Relaxed point defects in MgB9N (R-3m)

Each is one defect in a periodic cell, named by the atoms that it adds and removes. Nearby atoms may have rearranged, and its site needn't be the most stable one. Unless it was free, the lattice is the bulk crystal's, which may come from another functional.

One interstitial O atom (B72Mg8N8O, charge -2), loosely relaxed in r2SCAN:
89
Lattice="-5.4778 -3.1626 6.6623 0 6.3252 6.6623 -5.4778 3.1626 -6.6623" pbc="T T T"
B -6.36 2.666 -5.326
B -4.585 2.66 -5.329
B -5.47 4.193 -5.311
B -7.347 2.092 -4.082
B -3.586 2.104 -4.072
B -5.478 5.342 -4.065
Mg -5.493 3.17 -2.781
N -5.474 3.19 -0.696
B -5.459 1.7 -0.359
B -6.763 3.925 -0.35
B -4.188 3.93 -0.34
B -9.492 0.856 0.305
B -6.912 0.852 0.305
B -4.017 0.861 0.262
B -1.453 0.859 0.317
B -8.213 3.085 0.302
B -2.747 3.099 0.3
B -6.762 5.597 0.296
B -4.193 5.605 0.293
B -5.479 7.83 0.297
N -8.209 1.597 0.628
N -2.734 1.606 0.625
N -5.479 6.348 0.621
B -6.358 -0.529 1.296
B -4.595 -0.496 1.311
B -5.427 1.059 1.279
B -7.31 4.24 1.339
B -9.087 4.254 1.34
B -3.632 4.267 1.336
B -1.86 4.261 1.337
B -8.204 5.778 1.335
B -2.75 5.786 1.337
B -7.351 -1.134 2.545
B -3.603 -1.073 2.564
B -6.319 3.619 2.581
B -10.081 3.687 2.592
B -0.879 3.68 2.593
B -4.601 3.819 2.611
B -8.206 6.907 2.587
B -2.804 6.861 2.613
Mg -8.26 1.55 2.729
Mg -3.126 1.612 2.668
B -5.663 1.933 2.732
Mg -5.304 6.232 2.694
O -6.581 0.891 3.311
Mg -8.065 4.656 3.881
Mg -2.908 4.752 3.896
B -2.742 -0.558 4.024
B -10.084 2.691 4.042
B -4.626 2.697 4.004
B -0.881 2.679 4.031
B -5.385 4.293 3.989
B -3.621 7.348 4.017
B -7.339 7.419 4.024
B -8.278 -0.612 4.064
Mg -5.459 -0.384 4.063
B -6.32 2.85 4.139
B -8.225 0.573 5.295
B -2.752 0.583 5.283
B -9.087 2.118 5.289
B -3.639 2.13 5.282
B -1.862 2.112 5.282
B -7.322 2.179 5.323
B -5.472 5.338 5.278
B -6.358 6.862 5.283
B -4.594 6.851 5.276
N -8.216 4.77 5.974
N -2.731 4.763 5.982
N -5.479 0.021 6.065
B -6.77 0.781 6.322
B -4.191 0.768 6.336
B -8.219 3.289 6.344
B -2.732 3.275 6.32
B -9.494 5.511 6.312
B -6.918 5.504 6.306
B -4.02 5.506 6.31
B -1.453 5.507 6.321
B -5.475 -1.463 6.365
B -5.478 4.665 6.935
B -4.188 2.437 6.965
B -6.774 2.455 6.974
N -5.474 3.183 7.297
Mg -5.554 3.101 9.364
B -5.481 1.023 10.701
B -7.346 4.273 10.682
B -3.603 4.251 10.685
B -5.478 2.166 11.95
B -6.367 3.7 11.959
B -4.595 3.7 11.954

One interstitial O atom (B198Mg22N22O), relaxed in r2SCAN:
243
Lattice="-10.9556 3.1626 -6.6623 2.7389 -11.0692 -6.6623 -2.7389 -1.5813 13.3247" pbc="T T T"
B -8.215 -6.886 -11.972
B -4.615 -8.988 -10.711
B -8.214 -5.742 -10.73
B -9.081 -4.231 -10.73
Mg -8.221 -7.9 -9.403
B -5.486 -8.486 -9.268
B -9.09 -5.242 -9.302
B -7.351 -5.243 -9.278
B -8.218 -3.733 -9.279
B -5.49 -7.344 -8.017
B -6.377 -5.809 -8.013
B -4.602 -5.81 -8.022
B -8.217 -2.605 -8.018
B -9.094 -1.064 -8.023
N -8.24 -7.888 -7.307
N -2.74 -7.902 -7.342
B -2.738 -9.386 -7.003
B -6.945 -7.159 -6.974
B -4.027 -7.16 -6.998
B -1.455 -7.163 -6.997
B -9.526 -7.13 -6.988
B -5.488 -4.644 -6.985
B -9.681 -2.411 -7.011
B -6.767 -2.425 -6.982
B -1.282 -10.224 -6.354
B 1.294 -10.226 -6.356
B -4.027 -5.482 -6.353
B -9.561 -5.414 -6.428
B -9.676 -0.739 -6.353
B -5.48 -8.002 -6.35
B 0 -8.002 -6.346
B -6.955 -5.486 -6.333
B -8.233 -3.261 -6.339
N -5.476 -9.486 -6.023
N 0.005 -9.485 -6.014
N -8.258 -4.747 -5.998
N -2.739 -4.742 -6.01
B -2.745 -10.041 -5.333
B -6.354 -6.841 -5.301
B -4.592 -6.83 -5.329
B -0.89 -6.83 -5.326
B -5.483 -5.301 -5.318
B -9.12 -2.091 -5.326
B -7.346 -2.101 -5.312
B -8.225 -0.565 -5.312
B -10.078 2.645 -5.294
B -2.762 -8.9 -4.089
B -3.623 -7.395 -4.073
B -1.885 -7.394 -4.08
O -9.836 -6.594 -4.072
B -5.481 -4.17 -4.064
B -10.104 -2.653 -4.075
B -6.359 -2.671 -4.062
B -4.613 -2.657 -4.061
B -8.225 0.571 -4.053
B -8.154 -8.975 -4.021
B -7.214 -7.461 -3.974
B -9.098 2.078 -4.043
Mg -5.432 -9.508 -3.938
Mg 0.003 -9.493 -3.924
Mg -8.327 -4.925 -3.886
Mg -2.762 -4.731 -3.923
Mg -10.957 -0.001 -3.924
Mg -5.484 -0.008 -3.897
B -8.858 -7.489 -3.713
Mg -0.007 -6.302 -2.82
Mg -8.213 -1.621 -2.779
Mg -2.749 -1.584 -2.768
B -1.878 -8.41 -2.671
Mg -5.435 -6.325 -2.729
B -10.105 -3.678 -2.657
B -7.185 -8.569 -2.617
B -3.612 -8.418 -2.621
B -2.752 -6.899 -2.628
B -6.352 -3.682 -2.623
B -4.613 -3.661 -2.622
B -0.871 -3.656 -2.621
B -10.968 -2.151 -2.616
B -5.487 -2.161 -2.618
B -9.091 1.073 -2.605
B -7.352 1.074 -2.611
B -8.909 -8.525 -2.458
B -7.964 -7.056 -2.421
B -0.013 -10.502 -1.376
B -0.904 -8.974 -1.44
B 0.861 -8.957 -1.409
B -2.752 -5.749 -1.375
B -9.098 -4.277 -1.392
B -7.319 -4.253 -1.358
B -3.636 -4.218 -1.367
B -1.867 -4.213 -1.372
B -10.958 -1.02 -1.354
B -5.475 -1.022 -1.364
B -10.078 0.517 -1.354
B -6.358 0.511 -1.367
B -4.583 0.513 -1.364
B -6.306 -9.05 -1.324
B -10.022 -9.002 -1.31
B -4.572 -9.008 -1.341
B -8.162 -5.812 -1.312
N -0.019 -6.278 -0.745
N -8.219 -1.587 -0.687
N -2.735 -1.566 -0.682
N -10.946 -6.332 -0.638
N -5.472 -6.337 -0.647
B -1.49 -10.308 -0.386
B -0.053 -7.758 -0.441
B -1.298 -5.557 -0.356
B -8.218 -3.076 -0.352
B -4.015 -10.345 -0.306
B -10.937 -7.815 -0.32
B -5.476 -7.826 -0.32
B -9.654 -5.601 -0.323
B -6.743 -5.581 -0.294
B -4.2 -5.571 -0.331
B -2.746 -3.049 -0.342
B -9.501 -0.84 -0.332
B -6.934 -0.842 -0.34
B -4.021 -0.833 -0.333
B -1.446 -0.831 -0.339
B -10.967 1.69 -0.32
B -1.524 -8.6 0.197
B -0.04 -11.129 0.312
B -9.491 -8.658 0.35
B -6.92 -8.664 0.33
B -4.036 -8.65 0.311
B -2.755 -6.395 0.292
B -9.669 -3.915 0.296
B -6.761 -3.899 0.318
B -4.201 -3.888 0.305
B -1.293 -3.889 0.301
B -10.953 -1.678 0.314
B -5.479 -1.673 0.311
B -0.002 -1.68 0.326
B -9.5 0.843 0.312
B -6.934 0.84 0.299
B -8.202 -6.428 0.352
N -2.777 -7.873 0.602
N -10.95 -3.165 0.644
N -8.202 -7.917 0.682
N -5.482 -3.151 0.654
N -0.006 -3.162 0.653
B -1.001 -9.918 1.245
B 0.696 -9.81 1.226
B -0.138 -8.329 1.192
B -3.629 -5.236 1.337
B -1.864 -5.23 1.33
B -8.219 -3.714 1.333
B -2.748 -3.703 1.329
B -11.838 -0.507 1.348
B -10.065 -0.512 1.344
B -6.367 -0.507 1.337
B -4.594 -0.503 1.341
B -0.891 -0.508 1.345
B -10.95 1.02 1.347
B -6.355 -10.005 1.369
B -4.587 -10 1.365
B -5.475 -8.469 1.356
B -9.094 -5.25 1.351
B -7.325 -5.241 1.364
B -0.081 -7.272 2.519
B -3.617 -10.565 2.617
B -1.889 -10.524 2.562
B -5.478 -7.321 2.604
B -10.079 -5.814 2.603
B -6.344 -5.806 2.617
B -4.605 -5.811 2.603
B -0.894 -5.76 2.607
B -8.217 -2.585 2.593
B -2.746 -2.579 2.594
B -9.082 -1.077 2.607
B -7.343 -1.076 2.603
B -3.617 -1.071 2.604
B -1.876 -1.073 2.598
Mg -2.792 -7.871 2.678
Mg -10.94 -3.156 2.735
Mg -5.478 -3.166 2.74
Mg -8.217 -7.916 2.766
Mg -5.488 -9.491 3.896
Mg -8.22 -4.74 3.915
Mg -2.746 -4.71 3.911
Mg -5.488 0.012 3.889
B -1.832 -11.557 4.018
B -2.729 -10.056 4.043
Mg -0.268 -9.304 3.996
B -4.604 -6.826 4.049
B -0.888 -6.824 4.021
B -9.08 -2.091 4.049
B -7.338 -2.102 4.039
B -3.614 -2.083 4.044
B -1.87 -2.085 4.041
B -2.738 -0.578 4.046
Mg -10.872 -0.003 3.955
B -6.349 -6.821 4.05
B -5.466 -5.318 4.059
B -8.198 -0.592 4.065
B -0.848 -12.13 5.289
B -2.732 -8.928 5.307
B -3.619 -7.395 5.3
B -1.851 -7.395 5.301
B -5.471 -4.185 5.315
B -10.064 -2.653 5.312
B -6.361 -2.659 5.306
B -4.587 -2.65 5.31
B -0.893 -2.645 5.308
B -8.186 0.514 5.346
N -8.219 -4.744 6.003
N -2.737 -4.74 5.998
N -10.944 -0.009 6.032
N -5.489 -0.012 5.968
B -2.737 -6.222 6.33
B -6.931 -4.004 6.342
B -4.018 -3.996 6.344
B -1.456 -3.995 6.34
B -10.951 -1.488 6.347
B -5.479 -1.485 6.329
B -1.279 -8.746 6.354
B -12.231 0.725 6.374
B -9.653 0.719 6.369
B -4.194 -7.063 6.97
B -1.282 -7.062 6.975
B -5.473 -4.838 6.984
B -9.503 -2.331 6.991
B -6.932 -2.327 6.983
B -4.021 -2.308 6.988
B -1.458 -2.305 6.987
B -8.204 -0.115 7.011
N -8.215 -1.597 7.345
N -2.742 -1.545 7.344
B -1.857 -8.409 8.009
B -2.74 -6.875 8.002
B -6.359 -3.67 8.013
B -4.587 -3.663 8.014
B -5.477 -2.131 8.006
B -2.737 -5.738 9.26
B -3.6 -4.227 9.27
B -1.856 -4.235 9.271
B -5.462 -0.99 9.255
Mg -2.684 -1.649 9.451
B -1.86 -5.248 10.707
B -2.721 -3.742 10.722
B -6.326 -0.5 10.71
B -2.718 -2.608 11.981
